Relaxed structures: P-3m1 Sb2Te(0001) on P63/mmc MoS2(0001)

4 cells of Sb2Te(0001) on 7 of MoS2(0001), with [1-210] along [5-4-10]; the film is strained by −2.7% and −2.7% in the plane and +4.3% along its normal. The learned potential PET-MAD placed the film on the substrate, for up to three pairs of terminations. DFT then relaxed up to 6 Å on each side of the interface, with the rest of the substrate held and the rest of the film rigid, and the same atoms of each slab alone.

The interface (28 Mo, 56 S, 24 Sb and 12 Te atoms), relaxed in r2SCAN+rVV10:
120
Lattice="-1.5874 8.2483 0 -6.3495 -5.4989 0 0 0 53.76" pbc="T T F"
S -6.351 -1.832 6.598
S -3.176 -1.832 6.598
S -4.763 0.918 6.598
S -1.589 0.918 6.598
S -6.351 3.667 6.598
S -3.176 3.667 6.598
S -1.589 6.417 6.598
Mo -6.352 -3.666 8.154
Mo -4.764 -0.916 8.154
Mo -1.59 -0.916 8.154
Mo -6.352 1.833 8.154
Mo -3.177 1.833 8.154
Mo -4.764 4.583 8.154
Mo -1.59 4.583 8.154
S -6.352 -1.831 9.709
S -3.177 -1.831 9.709
S -4.764 0.918 9.709
S -1.589 0.918 9.709
S -6.352 3.668 9.709
S -3.177 3.668 9.709
S -1.589 6.417 9.709
S -6.349 -3.666 12.759
S -4.762 -0.916 12.759
S -1.587 -0.916 12.759
S -6.349 1.833 12.759
S -3.175 1.833 12.759
S -4.762 4.582 12.759
S -1.587 4.582 12.759
Mo -6.349 -1.833 14.315
Mo -3.175 -1.833 14.315
Mo -4.762 0.916 14.315
Mo -1.587 0.916 14.315
Mo -6.349 3.666 14.315
Mo -3.175 3.666 14.315
Mo -1.587 6.415 14.315
S -6.349 -3.666 15.87
S -4.762 -0.916 15.87
S -1.587 -0.916 15.87
S -6.349 1.833 15.87
S -3.175 1.833 15.87
S -4.762 4.582 15.87
S -1.587 4.582 15.87
S -6.349 -1.833 18.96
S -3.175 -1.833 18.96
S -4.762 0.916 18.96
S -1.587 0.916 18.96
S -6.349 3.666 18.96
S -3.175 3.666 18.96
S -1.587 6.415 18.96
Mo -6.349 -3.666 20.516
Mo -4.762 -0.916 20.516
Mo -1.587 -0.916 20.516
Mo -6.349 1.833 20.516
Mo -3.175 1.833 20.516
Mo -4.762 4.582 20.516
Mo -1.587 4.582 20.516
S -6.349 -1.833 22.072
S -3.175 -1.833 22.072
S -4.762 0.916 22.072
S -1.587 0.916 22.072
S -6.349 3.666 22.072
S -3.175 3.666 22.072
S -1.587 6.415 22.072
S -6.353 -3.664 25.11
S -4.767 -0.914 25.111
S -1.582 -0.911 25.113
S -6.345 1.827 25.11
S -3.17 1.833 25.113
S -4.758 4.586 25.096
S -1.582 4.59 25.113
Mo -6.351 -1.834 26.67
Mo -3.176 -1.829 26.656
Mo -4.757 0.916 26.67
Mo -1.586 0.918 26.672
Mo -6.346 3.664 26.651
Mo -3.171 3.671 26.658
Mo -1.585 6.419 26.672
S -6.338 -3.675 28.22
S -4.764 -0.923 28.224
S -1.595 -0.917 28.226
S -6.337 1.839 28.221
S -3.17 1.846 28.226
S -4.764 4.587 28.188
S -1.59 4.589 28.228
Sb -0.674 3.066 31.548
Sb -1.482 7.184 31.537
Sb -3.828 0.321 31.55
Sb -4.62 4.43 31.605
Sb -5.444 -4.278 33.11
Sb -2.255 -1.508 33.138
Sb -6.223 -0.137 33.095
Sb -3.033 2.591 33.147
Sb -4.593 -1.854 35.571
Sb -1.415 0.896 35.575
Sb -5.385 2.271 35.574
Sb -2.21 5.02 35.572
Sb -3.797 0.44 37.138
Sb -0.622 3.19 37.138
Sb -4.591 4.564 37.138
Sb -1.416 7.314 37.138
Te -5.383 -4.143 39.855
Te -2.209 -1.394 39.855
Te -6.177 -0.019 39.855
Te -3.002 2.73 39.855
Sb -4.59 -1.851 41.601
Sb -1.415 0.898 41.601
Sb -5.383 2.273 41.601
Sb -2.209 5.022 41.601
Te -3.797 0.44 43.584
Te -0.622 3.189 43.584
Te -4.591 4.564 43.584
Te -1.416 7.313 43.584
Sb -5.382 -4.135 45.602
Sb -2.207 -1.386 45.602
Sb -6.175 -0.011 45.602
Sb -3.001 2.738 45.602
Te -4.59 -1.85 47.332
Te -1.415 0.899 47.332
Te -5.384 2.274 47.332
Te -2.209 5.024 47.332

The strained slab of P-3m1 Sb2Te(0001) alone (24 Sb and 12 Te atoms), relaxed in r2SCAN+rVV10:
36
Lattice="-1.5874 8.2483 0 -6.3495 -5.4989 0 0 0 28.8" pbc="T T F"
Sb -3.864 0.256 6.461
Sb -0.689 3.005 6.46
Sb -4.657 4.38 6.461
Sb -1.482 7.13 6.46
Sb -5.452 -4.326 8.024
Sb -2.276 -1.577 8.025
Sb -6.245 -0.203 8.024
Sb -3.069 2.547 8.025
Sb -4.622 -1.931 10.497
Sb -1.447 0.818 10.497
Sb -5.415 2.193 10.497
Sb -2.24 4.942 10.497
Sb -3.828 0.359 12.06
Sb -0.654 3.108 12.06
Sb -4.622 4.483 12.06
Sb -1.447 7.233 12.06
Te -5.415 -4.225 14.776
Te -2.24 -1.475 14.776
Te -6.208 -0.101 14.776
Te -3.034 2.649 14.776
Sb -4.621 -1.933 16.523
Sb -1.446 0.816 16.523
Sb -5.415 2.191 16.523
Sb -2.24 4.941 16.523
Te -3.828 0.358 18.505
Te -0.654 3.108 18.505
Te -4.622 4.483 18.505
Te -1.447 7.232 18.505
Sb -5.413 -4.217 20.524
Sb -2.238 -1.467 20.524
Sb -6.207 -0.093 20.524
Sb -3.032 2.657 20.524
Te -4.622 -1.931 22.254
Te -1.447 0.818 22.254
Te -5.415 2.193 22.254
Te -2.24 4.942 22.254

The interface (28 Mo, 56 S, 24 Sb and 12 Te atoms), relaxed in r2SCAN+rVV10:
120
Lattice="-1.5874 8.2483 0 -6.3495 -5.4989 0 0 0 56" pbc="T T F"
S -6.351 -1.832 7.62
S -3.176 -1.832 7.62
S -4.763 0.918 7.62
S -1.589 0.918 7.62
S -6.351 3.667 7.62
S -3.176 3.667 7.62
S -1.589 6.417 7.62
Mo -6.352 -3.666 9.175
Mo -4.764 -0.916 9.175
Mo -1.59 -0.916 9.175
Mo -6.352 1.833 9.175
Mo -3.177 1.833 9.175
Mo -4.764 4.583 9.175
Mo -1.59 4.583 9.175
S -6.352 -1.831 10.731
S -3.177 -1.831 10.731
S -4.764 0.918 10.731
S -1.589 0.918 10.731
S -6.352 3.668 10.731
S -3.177 3.668 10.731
S -1.589 6.417 10.731
S -6.349 -3.666 13.781
S -4.762 -0.916 13.781
S -1.587 -0.916 13.781
S -6.349 1.833 13.781
S -3.175 1.833 13.781
S -4.762 4.582 13.781
S -1.587 4.582 13.781
Mo -6.349 -1.833 15.337
Mo -3.175 -1.833 15.337
Mo -4.762 0.916 15.337
Mo -1.587 0.916 15.337
Mo -6.349 3.666 15.337
Mo -3.175 3.666 15.337
Mo -1.587 6.415 15.337
S -6.349 -3.666 16.892
S -4.762 -0.916 16.892
S -1.587 -0.916 16.892
S -6.349 1.833 16.892
S -3.175 1.833 16.892
S -4.762 4.582 16.892
S -1.587 4.582 16.892
S -6.349 -1.833 19.982
S -3.175 -1.833 19.982
S -4.762 0.916 19.982
S -1.587 0.916 19.982
S -6.349 3.666 19.982
S -3.175 3.666 19.982
S -1.587 6.415 19.982
Mo -6.349 -3.666 21.538
Mo -4.762 -0.916 21.538
Mo -1.587 -0.916 21.538
Mo -6.349 1.833 21.538
Mo -3.175 1.833 21.538
Mo -4.762 4.582 21.538
Mo -1.587 4.582 21.538
S -6.349 -1.833 23.093
S -3.175 -1.833 23.093
S -4.762 0.916 23.093
S -1.587 0.916 23.093
S -6.349 3.666 23.093
S -3.175 3.666 23.093
S -1.587 6.415 23.093
S -4.763 -0.915 26.15
S -1.585 -0.914 26.143
S -3.172 1.827 26.15
S -4.759 4.577 26.141
S -1.58 4.583 26.144
S -6.346 -3.667 26.152
S -6.342 1.833 26.151
Mo -6.346 -1.834 27.706
Mo -3.174 -1.837 27.694
Mo -4.758 0.914 27.711
Mo -1.585 0.915 27.706
Mo -6.345 3.663 27.705
Mo -3.168 3.664 27.695
Mo -1.585 6.417 27.698
S -1.593 -0.922 29.247
S -4.749 4.579 29.242
S -1.586 4.591 29.25
S -6.345 -3.668 29.267
S -4.757 -0.924 29.263
S -6.348 1.833 29.265
S -3.168 1.836 29.263
Te -3.879 -3.343 32.704
Te -4.651 0.775 32.679
Te -1.469 3.494 32.695
Te -2.248 7.648 32.696
Sb -6.227 -3.788 34.44
Sb -3.051 -1.032 34.413
Sb -7.016 0.336 34.41
Sb -3.847 3.086 34.411
Te -5.435 -1.513 36.437
Te -2.273 1.238 36.439
Te -6.233 2.602 36.437
Te -3.059 5.361 36.43
Sb -4.641 0.79 38.44
Sb -1.466 3.54 38.44
Sb -5.434 4.915 38.44
Sb -2.259 7.664 38.44
Te -6.231 -3.793 40.187
Te -3.056 -1.043 40.187
Te -7.024 0.331 40.187
Te -3.85 3.081 40.187
Sb -5.438 -1.501 42.902
Sb -2.263 1.249 42.902
Sb -6.231 2.623 42.902
Sb -3.057 5.373 42.902
Sb -3.852 -3.334 44.469
Sb -0.677 -0.585 44.469
Sb -4.646 0.79 44.469
Sb -1.471 3.539 44.469
Sb -6.232 -3.788 46.845
Sb -3.058 -1.038 46.845
Sb -7.026 0.336 46.845
Sb -3.851 3.086 46.845
Sb -5.438 -1.499 48.414
Sb -2.263 1.251 48.414
Sb -6.232 2.626 48.414
Sb -3.057 5.375 48.414

The strained slab of P-3m1 Sb2Te(0001) alone (24 Sb and 12 Te atoms), relaxed in r2SCAN+rVV10:
36
Lattice="-1.5874 8.2483 0 -6.3495 -5.4989 0 0 0 28.8" pbc="T T F"
Te -4.651 0.762 6.535
Te -1.476 3.511 6.535
Te -5.445 4.886 6.535
Te -2.27 7.635 6.535
Sb -6.227 -3.792 8.259
Sb -3.052 -1.042 8.259
Sb -7.021 0.332 8.259
Sb -3.846 3.082 8.259
Te -5.444 -1.525 10.273
Te -2.269 1.225 10.273
Te -6.238 2.6 10.273
Te -3.063 5.349 10.273
Sb -4.644 0.78 12.279
Sb -1.47 3.529 12.279
Sb -5.438 4.904 12.279
Sb -2.263 7.653 12.279
Te -6.234 -3.804 14.027
Te -3.06 -1.054 14.027
Te -7.028 0.32 14.027
Te -3.853 3.07 14.027
Sb -5.442 -1.512 16.742
Sb -2.267 1.238 16.742
Sb -6.235 2.612 16.742
Sb -3.061 5.362 16.742
Sb -4.65 0.779 18.308
Sb -1.475 3.528 18.308
Sb -5.443 4.903 18.308
Sb -2.269 7.653 18.308
Sb -6.236 -3.799 20.685
Sb -3.062 -1.049 20.685
Sb -7.03 0.326 20.685
Sb -3.855 3.075 20.685
Sb -5.442 -1.51 22.253
Sb -2.267 1.24 22.253
Sb -6.236 2.615 22.253
Sb -3.061 5.364 22.253
